Relaxed structures from a DFT study of these cases:
- a Ge dangling bond (backed by two Ge and one O) with added OH near the interface of HfO2 on Ge(001)
- a Ge dangling bond (backed by two Ge and one O) near the interface of HfO2 on Ge(001)

They can include metastable forms and reference structures, such as a clean host or a free molecule. Learned potentials proposed many of the starting structures, and made any amorphous part.

A periodic cell (Ge88H4Hf37O87), relaxed in r2SCAN:
216
Lattice="11.3521 0 0 0 11.3521 0 -0.0988 -0.4446 27.7928" pbc="T T T"
Ge 8.117 5.463 0.45
Ge 11.066 8.937 0.432
Ge 0.337 2.386 0.481
Ge 5.852 7.94 0.491
Ge 2.65 0.032 0.579
Ge 10.361 6.564 0.598
Ge 5.163 3.216 0.661
Ge 3.323 4.932 0.728
Ge 8.619 11.299 0.771
Ge 7.069 9.704 1.821
Ge 4.244 1.33 1.908
Ge 4.208 6.876 1.941
Ge 1.517 3.951 1.987
Ge 1.318 9.933 2.02
Ge 10.054 1.37 2.074
Ge 6.951 4.114 2.075
Ge 11.327 5.58 2.938
Ge 8.712 8.246 3.043
Ge 5.656 11.18 3.222
Ge 2.785 8.401 3.264
Ge 8.513 2.758 3.366
Ge 2.848 2.593 3.476
Ge 5.671 5.638 3.483
Ge 11.329 11.263 3.551
Ge 9.941 4.288 4.632
Ge 1.317 6.954 4.58
Ge 7.068 1.264 4.684
Ge 7.177 7.134 4.693
Ge 4.219 9.843 4.703
Ge 9.8 9.756 4.709
Ge 4.236 4.141 4.787
Ge 1.42 1.305 4.922
Ge 5.692 2.719 6.135
Ge 11.323 2.839 6.147
Ge 2.768 5.597 6.081
Ge 8.523 5.661 6.118
Ge 11.312 8.39 6.073
Ge 5.681 8.461 6.121
Ge 8.481 11.252 6.13
Ge 2.858 11.222 6.236
Ge 9.893 1.362 7.531
Ge 7.113 4.183 7.516
Ge 4.212 7.024 7.498
Ge 1.384 9.777 7.545
Ge 4.296 1.334 7.6
Ge 1.415 4.223 7.575
Ge 9.945 7.026 7.583
Ge 7.083 9.877 7.574
Ge -0.019 -0.092 8.92
Ge 5.644 5.599 8.906
Ge 5.707 -0.073 9.017
Ge 2.859 2.794 8.963
Ge 8.522 2.805 8.975
Ge 0.015 5.628 9.003
Ge 2.811 8.406 8.982
Ge 8.541 8.49 8.98
Ge 1.415 1.338 10.3
Ge 7.072 7.046 10.292
Ge 7.122 1.382 10.402
Ge 4.248 4.233 10.419
Ge 9.983 4.193 10.407
Ge 4.241 9.849 10.362
Ge 1.387 7.047 10.466
Ge 9.957 9.903 10.461
Ge 2.832 -0.039 11.723
Ge 8.545 5.713 11.699
Ge 5.654 8.412 11.747
Ge 0.058 2.708 11.79
Ge 5.687 2.788 11.8
Ge 8.586 0.049 11.861
Ge 2.773 5.603 11.874
Ge 0.026 8.499 11.945
Ge 7.292 4.142 13.072
Ge 7.058 9.953 13.077
Ge 4.181 1.402 13.174
Ge 4.225 7.021 13.237
Ge 1.353 4.165 13.293
Ge 9.912 7.035 13.314
Ge 1.518 9.974 13.296
Ge 10.051 1.385 13.378
Ge 5.941 5.681 14.293
Ge 5.523 -0.131 14.465
Ge 9.104 3.33 14.541
Ge 10.818 5.117 14.494
Ge 8.226 8.409 14.533
Ge 3.227 8.812 14.609
Ge 2.638 2.575 14.705
O 6.798 7.271 14.714
Ge 0.298 0.144 14.832
O 4.386 10.073 15.282
O 1.474 1.391 15.519
H 6.314 0.541 15.601
H 11.272 5.375 15.917
O 5.938 5.216 16.008
O 3.505 2.832 16.198
O 8.619 3.062 16.224
O 2.587 8.463 16.174
O 10.927 10.802 16.247
O 8.057 8.855 16.26
O 3.103 5.652 16.396
O 8.512 5.987 16.665
Hf 6.606 7.143 16.855
O 0.058 7.969 17.066
O 5.014 8.152 17.197
Hf 7.481 4.209 17.441
Hf 1.929 6.934 17.411
O 8.089 0.531 17.53
O 4.36 0.574 17.498
O 2.112 10.724 17.465
O 5.751 3.067 17.558
Hf 3.981 4.389 17.623
Hf 4.009 9.819 17.688
Hf 2.45 1.377 17.764
O 0.331 5.67 17.8
Hf 0.334 9.804 17.917
Hf 6.248 1.172 18.098
Hf 9.893 6.707 18.129
Hf 8.153 9.866 18.14
O 2.175 3.379 18.183
O 6.178 10.328 18.327
O 5.842 5.671 18.366
O 7.644 7.75 18.52
O 0.499 1.194 18.621
Hf 9.729 1.559 18.579
O 9.936 10.861 18.743
O 2.205 8.445 18.765
O 7.998 2.72 18.931
O 10.466 3.506 18.864
O 8.34 5.26 18.947
O 2.802 5.702 18.946
O 9.958 8.56 18.989
Hf 0.853 4.4 19.319
O 4.059 10.003 19.697
O 2.849 1.16 19.818
O 4.244 3.732 19.948
Hf 6.816 6.483 19.926
O 5.838 0.995 20.016
O 10.391 6.015 20.029
O 0.675 10.175 19.964
O 7.952 10.16 20.205
Hf 9.124 4.031 20.433
O 5.992 8.194 20.545
O 10.01 1.632 20.624
Hf 0.934 0.916 20.682
Hf 2.491 9.12 20.723
Hf 9.881 9.78 20.685
Hf 5.906 10.274 20.735
O 1.172 2.929 20.822
Hf 3.403 5.403 20.904
Hf 4.415 2.055 20.996
O 1.302 5.468 21.095
O 7.914 5.489 21.302
O 3.343 7.358 21.316
O 5.385 5.777 21.448
O 9.355 8.183 21.786
O 10.48 4.325 21.924
O 8.091 3.07 22.004
Hf 10.867 6.552 21.953
O 0.718 8.294 21.954
O 1.945 10.848 21.997
O 10.727 -0.319 22.117
O 4.15 9.543 22.093
O 5.341 0.324 22.373
Hf 5.126 7.763 22.406
O 3.143 1.754 22.52
O 8.058 0.299 22.557
O 5.31 3.158 22.617
O 3.007 4.417 22.644
Hf 9.459 1.631 22.71
Hf 0.97 3.88 22.651
Hf 6.789 4.512 22.681
O 6.705 9.244 22.753
O 0.269 1.969 23.244
Hf 3.565 -0.151 23.346
Hf 0.568 9.825 23.323
O 6.7 6.715 23.369
O 9.477 6.336 23.473
O 0.583 5.707 23.681
Hf 8.32 8.109 23.669
Hf 6.735 -0.259 23.939
Hf 3.786 3.201 24.063
O 10.251 8.999 24.197
O 2.396 9.656 24.205
O 4.503 7.406 24.316
O 9.453 3.281 24.427
O 7.268 4.62 24.617
O 9.47 0.763 24.697
O 1.734 3.624 24.712
O 4.879 10.368 24.728
O 2.97 1.33 24.93
O 0.345 -0.272 24.998
O 6.813 1.499 24.991
O 4.721 4.67 25.036
O 7.987 9.778 24.978
Hf 9.194 5.227 25.087
Hf 0.974 1.636 25.154
Hf 5.983 6.249 25.297
O 8.059 6.936 25.502
Hf 1.335 5.626 25.578
Hf 3.645 8.823 25.559
Hf 9.835 10.346 25.658
Hf 8.457 2.132 25.804
O 2.095 7.412 25.81
H 0.933 8.321 26.207
O 10.835 5.654 26.517
O 11.016 2.33 26.642
O 5.197 7.794 26.642
O 0.154 8.866 26.567
O 8.454 3.968 26.875
H 5.543 2.386 27.047
O 2.423 4.83 27.022
O 8.553 0.453 27.061
O 3.264 9.876 27.218
O 1.456 0.783 27.543
O 6.619 5.996 27.588
O 9.616 9.634 27.751

A periodic cell (Ge88H4Hf37O87), relaxed in HSE06:
216
Lattice="11.3521 0 0 0 11.3521 0 -0.0988 -0.4446 27.7928" pbc="T T T"
Ge 0.307 2.402 0.477
Ge 8.113 5.479 0.519
Ge 5.827 7.933 0.492
Ge 10.995 8.873 0.474
Ge 2.638 0.031 0.596
Ge 5.086 3.216 0.675
Ge 3.27 4.972 0.675
Ge 8.634 11.326 0.769
Ge 9.809 6.975 1.627
Ge 6.984 9.783 1.761
Ge 4.168 1.359 1.945
Ge 1.42 4.054 1.943
Ge 4.176 6.878 1.945
Ge 1.303 9.905 1.992
Ge 10.039 1.396 2.095
Ge 6.904 4.082 2.06
Ge 11.269 5.595 3.147
Ge 8.475 8.41 3.212
Ge 5.608 11.218 3.241
Ge 2.76 8.401 3.275
Ge 8.478 2.763 3.384
Ge 2.752 2.666 3.453
Ge 5.622 5.604 3.465
Ge -0.012 11.268 3.523
Ge 7.051 1.263 4.7
Ge 9.895 4.245 4.726
Ge 1.335 6.967 4.658
Ge 4.196 9.84 4.71
Ge 9.847 9.795 4.75
Ge 4.191 4.135 4.796
Ge 7.082 7.059 4.76
Ge 1.393 1.321 4.923
Ge 5.662 2.715 6.138
Ge 2.765 5.595 6.125
Ge 11.309 8.388 6.119
Ge 8.46 11.25 6.149
Ge 11.294 2.81 6.194
Ge 8.494 5.646 6.175
Ge 5.64 8.464 6.154
Ge 2.842 11.236 6.232
Ge 7.068 4.173 7.543
Ge 4.189 7.022 7.536
Ge 4.274 1.336 7.61
Ge 9.867 1.348 7.566
Ge 1.392 4.218 7.595
Ge 9.921 7.032 7.612
Ge 1.371 9.801 7.563
Ge 7.066 9.872 7.588
Ge 11.314 -0.092 8.945
Ge 5.621 5.6 8.934
Ge 5.69 -0.07 9.023
Ge 2.841 2.796 8.975
Ge 8.495 2.802 8.992
Ge -0.004 5.627 9.019
Ge 2.788 8.415 8.997
Ge 8.521 8.497 9.001
Ge 1.398 1.343 10.308
Ge 7.057 7.045 10.303
Ge 7.104 1.378 10.415
Ge 4.225 4.233 10.433
Ge 9.963 4.192 10.417
Ge 4.23 9.848 10.366
Ge 1.368 7.049 10.477
Ge 9.943 9.901 10.478
Ge 2.82 -0.037 11.715
Ge 8.533 5.717 11.705
Ge 0.043 2.713 11.795
Ge 5.67 2.79 11.803
Ge 5.643 8.413 11.75
Ge 8.576 0.051 11.869
Ge 2.757 5.608 11.883
Ge 0.013 8.5 11.955
Ge 7.271 4.149 13.068
Ge 7.05 9.95 13.075
Ge 4.167 1.401 13.163
Ge 4.216 7.026 13.238
Ge 1.34 4.167 13.295
Ge 9.899 7.037 13.317
Ge 1.51 9.979 13.286
Ge 10.041 1.388 13.379
Ge 5.931 5.693 14.299
Ge 5.512 -0.131 14.451
Ge 9.08 3.335 14.527
Ge 10.799 5.113 14.49
Ge 8.216 8.408 14.534
Ge 3.222 8.821 14.597
Ge 2.63 2.573 14.691
O 6.798 7.268 14.71
Ge 0.301 0.149 14.82
O 4.38 10.073 15.251
O 1.468 1.397 15.486
H 6.317 0.543 15.573
H 11.252 5.367 15.916
O 5.918 5.229 16.004
O 2.578 8.46 16.146
O 3.525 2.834 16.154
O 8.588 3.076 16.193
O 8.069 8.856 16.25
O 10.948 10.78 16.219
O 3.097 5.652 16.346
O 8.51 5.99 16.666
Hf 6.616 7.148 16.86
O 0.076 7.968 17.076
O 5.021 8.163 17.176
Hf 7.486 4.215 17.45
Hf 1.949 6.937 17.389
O 2.129 10.728 17.45
O 8.101 0.538 17.54
O 4.374 0.574 17.491
O 5.764 3.068 17.54
Hf 4 4.398 17.568
Hf 4.026 9.822 17.698
Hf 2.467 1.369 17.779
O 0.348 5.669 17.772
Hf 0.352 9.808 17.905
Hf 6.258 1.175 18.098
O 2.207 3.379 18.137
Hf 9.909 6.708 18.126
Hf 8.166 9.871 18.143
O 6.193 10.339 18.317
O 5.877 5.681 18.354
O 7.651 7.761 18.515
O 0.508 1.201 18.612
Hf 9.735 1.562 18.597
O 2.242 8.457 18.745
O 9.955 10.864 18.731
O 10.463 3.511 18.844
O 8.006 2.734 18.923
O 2.854 5.706 18.885
O 8.351 5.274 18.95
O 9.963 8.569 18.97
Hf 0.873 4.376 19.261
O 4.086 10.006 19.698
O 2.858 1.159 19.809
O 4.265 3.731 19.916
Hf 6.84 6.49 19.933
O 0.696 10.181 19.945
O 5.848 0.998 20.011
O 10.406 6.023 20.009
O 7.975 10.172 20.199
Hf 9.146 4.055 20.432
O 10.016 1.642 20.625
O 6.022 8.203 20.556
Hf 0.936 0.908 20.682
Hf 2.511 9.126 20.715
Hf 9.908 9.778 20.674
Hf 5.928 10.282 20.745
O 1.173 2.917 20.775
Hf 3.434 5.413 20.848
Hf 4.435 2.071 20.986
O 1.341 5.444 20.991
O 7.93 5.495 21.307
O 3.362 7.363 21.305
O 5.407 5.786 21.43
O 9.38 8.197 21.782
O 10.506 4.359 21.912
Hf 10.906 6.566 21.937
O 0.734 8.332 21.924
O 8.122 3.09 22.002
O 1.961 10.853 21.987
O 10.751 -0.315 22.096
O 4.167 9.55 22.084
O 5.364 0.326 22.371
Hf 5.14 7.769 22.402
O 3.167 1.752 22.502
O 8.078 0.312 22.583
O 5.339 3.151 22.602
Hf 1.006 3.898 22.576
O 3.048 4.391 22.561
Hf 9.464 1.65 22.716
Hf 6.808 4.518 22.696
O 6.719 9.255 22.763
O 0.274 1.971 23.193
Hf 3.583 -0.145 23.337
Hf 0.586 9.837 23.318
O 6.715 6.717 23.355
O 0.761 5.783 23.497
O 9.544 6.372 23.476
Hf 8.349 8.119 23.665
Hf 6.745 -0.243 23.953
Hf 3.789 3.211 24.024
O 10.263 9.039 24.189
O 2.418 9.676 24.189
O 4.535 7.447 24.321
O 9.461 3.297 24.433
O 1.732 3.63 24.624
O 7.265 4.627 24.633
O 9.514 0.794 24.721
O 4.886 10.407 24.732
O 2.938 1.35 24.905
O 0.369 -0.283 25.025
O 6.869 1.507 25.016
O 4.721 4.701 24.959
O 8.008 9.8 24.98
Hf 0.944 1.66 25.098
Hf 9.249 5.279 25.109
Hf 6.008 6.259 25.275
Hf 1.393 5.657 25.441
O 8.061 6.969 25.48
Hf 3.64 8.839 25.566
Hf 9.843 10.361 25.66
Hf 8.503 2.18 25.814
O 2.104 7.481 25.816
O 10.95 5.618 26.131
H 0.919 8.193 26.271
O 11.002 2.296 26.636
O 0.064 8.666 26.606
O 5.19 7.788 26.654
O 8.545 4.058 26.942
O 2.49 4.836 26.926
O 8.558 0.474 27.075
H 5.464 2.371 27.064
O 3.29 9.918 27.229
O 1.445 0.801 27.619
O 6.654 6.035 27.628
O 9.634 9.664 27.782

A periodic cell (Ge88H4Hf37O86), relaxed in r2SCAN:
215
Lattice="11.3521 0 0 0 11.3521 0 -0.0988 -0.4446 27.7928" pbc="T T T"
Ge 0.325 2.42 0.466
Ge 8.136 5.498 0.534
Ge 5.849 7.934 0.489
Ge 11.119 8.724 0.465
Ge 2.638 0.039 0.608
Ge 5.104 3.213 0.643
Ge 3.281 4.969 0.648
Ge 8.814 11.225 0.7
Ge 9.824 6.991 1.68
Ge 7.078 9.758 1.715
Ge 4.197 1.359 1.928
Ge 1.444 4.061 1.942
Ge 4.189 6.876 1.928
Ge 6.919 4.071 2.04
Ge 1.304 9.882 1.985
Ge 10.087 1.371 2.075
Ge 11.291 5.586 3.161
Ge 8.488 8.394 3.244
Ge 5.67 11.214 3.192
Ge 2.784 8.402 3.268
Ge 2.776 2.658 3.446
Ge 8.493 2.732 3.352
Ge 5.633 5.591 3.451
Ge 0.018 11.251 3.523
Ge 7.075 1.252 4.694
Ge 9.914 4.215 4.712
Ge 1.36 6.966 4.661
Ge 4.245 9.834 4.68
Ge 4.207 4.13 4.793
Ge 7.086 7.039 4.765
Ge 9.868 9.792 4.758
Ge 1.421 1.308 4.916
Ge 5.679 2.706 6.131
Ge 2.784 5.588 6.129
Ge 11.329 8.381 6.124
Ge 11.317 2.793 6.19
Ge 8.511 5.623 6.164
Ge 5.656 8.453 6.154
Ge 2.879 11.224 6.214
Ge 8.479 11.242 6.154
Ge 7.085 4.163 7.542
Ge 4.205 7.017 7.54
Ge 4.295 1.327 7.607
Ge 9.888 1.338 7.569
Ge 1.408 4.207 7.594
Ge 9.934 7.018 7.606
Ge 1.4 9.796 7.555
Ge 7.083 9.86 7.59
Ge -0.014 -0.102 8.944
Ge 5.639 5.593 8.935
Ge 5.707 -0.079 9.024
Ge 2.857 2.784 8.977
Ge 8.511 2.793 8.991
Ge 0.008 5.616 9.018
Ge 2.803 8.408 8.999
Ge 8.535 8.481 9.005
Ge 1.414 1.333 10.315
Ge 7.069 7.035 10.317
Ge 7.121 1.371 10.416
Ge 4.241 4.227 10.435
Ge 9.973 4.184 10.418
Ge 4.243 9.842 10.367
Ge 1.378 7.043 10.476
Ge 9.961 9.891 10.477
Ge 2.836 -0.048 11.724
Ge 8.545 5.704 11.718
Ge 0.053 2.704 11.796
Ge 5.689 2.786 11.806
Ge 5.646 8.407 11.76
Ge 8.593 0.043 11.872
Ge 2.764 5.602 11.883
Ge 0.025 8.491 11.963
Ge 7.286 4.137 13.09
Ge 7.062 9.944 13.075
Ge 4.18 1.399 13.164
Ge 1.346 4.162 13.292
Ge 4.21 7.021 13.251
Ge 9.914 7.026 13.33
Ge 1.523 9.972 13.299
Ge 10.059 1.379 13.391
Ge 5.928 5.684 14.294
Ge 5.532 -0.124 14.451
Ge 9.108 3.327 14.548
Ge 10.821 5.11 14.506
Ge 8.226 8.403 14.533
Ge 3.221 8.815 14.628
Ge 2.65 2.583 14.686
O 6.793 7.27 14.706
Ge 0.324 0.146 14.838
O 4.388 10.086 15.266
O 1.505 1.394 15.517
H 6.327 0.548 15.582
H 11.268 5.359 15.934
O 5.9 5.23 16.009
O 3.559 2.888 16.131
O 8.638 3.066 16.232
O 2.58 8.507 16.203
O 10.966 10.79 16.242
O 3.07 5.693 16.337
O 8.057 8.864 16.251
O 8.497 5.995 16.652
Hf 6.604 7.155 16.852
O 0.009 7.977 17.041
O 5.015 8.172 17.176
Hf 7.492 4.22 17.437
Hf 1.893 6.95 17.398
O 4.369 0.615 17.465
O 8.092 0.554 17.521
O 5.769 3.089 17.536
Hf 3.999 4.439 17.546
O 2.13 10.724 17.512
Hf 4.054 9.875 17.653
Hf 2.444 1.381 17.788
O 0.305 5.681 17.789
Hf 0.336 9.792 17.944
Hf 6.257 1.203 18.088
O 2.203 3.398 18.119
Hf 9.876 6.752 18.137
Hf 8.153 9.884 18.133
O 6.169 10.354 18.281
O 5.837 5.698 18.351
O 7.654 7.769 18.511
O 0.504 1.233 18.606
Hf 9.744 1.565 18.579
O 9.936 10.866 18.694
O 2.029 8.421 18.817
O 8.009 2.737 18.937
O 10.454 3.514 18.885
O 8.317 5.291 18.939
O 2.836 5.727 18.877
O 9.968 8.586 19.029
Hf 0.871 4.38 19.26
O 4.04 9.975 19.658
O 2.855 1.165 19.819
O 4.257 3.749 19.919
Hf 6.804 6.503 19.925
O 5.823 1.005 19.995
O 10.353 6.045 20.025
O 0.634 10.252 19.996
O 7.928 10.211 20.181
Hf 9.117 4.101 20.421
O 5.993 8.218 20.526
O 10.053 1.512 20.623
Hf 0.954 0.932 20.735
Hf 2.458 9.135 20.73
Hf 9.864 9.889 20.701
Hf 5.878 10.292 20.722
O 1.182 2.945 20.767
Hf 3.416 5.433 20.844
Hf 4.424 2.088 20.99
O 1.316 5.471 20.986
O 7.91 5.535 21.308
O 3.351 7.382 21.293
O 5.388 5.799 21.441
O 9.405 8.286 21.828
O 10.485 4.34 21.903
Hf 10.895 6.59 21.93
O 8.1 3.107 21.977
O 0.764 8.302 21.959
O 1.923 10.851 22.023
O 4.144 9.575 22.069
O 10.698 10.968 22.246
O 5.325 0.363 22.347
Hf 5.124 7.794 22.396
O 3.126 1.777 22.49
O 8.059 0.348 22.552
O 5.323 3.167 22.621
Hf 0.988 3.914 22.575
O 3.031 4.428 22.571
Hf 9.453 1.676 22.684
Hf 6.795 4.538 22.699
O 6.692 9.286 22.724
O 0.281 1.951 23.139
Hf 3.549 -0.127 23.345
O 9.509 6.38 23.445
O 6.716 6.747 23.35
Hf 0.563 9.762 23.383
O 0.726 5.793 23.498
Hf 8.33 8.142 23.656
Hf 6.69 -0.198 23.911
Hf 3.76 3.238 24.03
O 2.413 9.684 24.204
O 4.537 7.469 24.31
O 9.473 3.358 24.426
O 10.303 8.94 24.378
O 1.693 3.631 24.614
O 7.252 4.643 24.639
O 9.546 0.892 24.671
O 4.878 10.442 24.716
O 2.907 1.354 24.901
O 7.982 9.857 24.902
O 6.903 1.532 25.006
O 4.695 4.723 24.973
O 0.357 -0.305 25.08
Hf 0.915 1.662 25.074
Hf 9.242 5.333 25.109
Hf 5.994 6.282 25.274
Hf 1.376 5.685 25.442
O 8.045 7.01 25.483
Hf 3.599 8.817 25.584
Hf 9.771 10.48 25.594
Hf 8.525 2.247 25.807
O 2.143 7.452 25.8
O 10.924 5.678 26.141
O 10.98 2.302 26.625
O 5.196 7.799 26.652
O 8.56 4.079 26.944
O 2.452 4.785 26.909
O 8.619 0.43 27.028
H 5.488 2.369 27.033
H 0.397 7.924 26.971
O 3.282 9.927 27.229
O 1.467 0.826 27.603
O 6.662 6.026 27.616
O 9.905 9.636 27.604
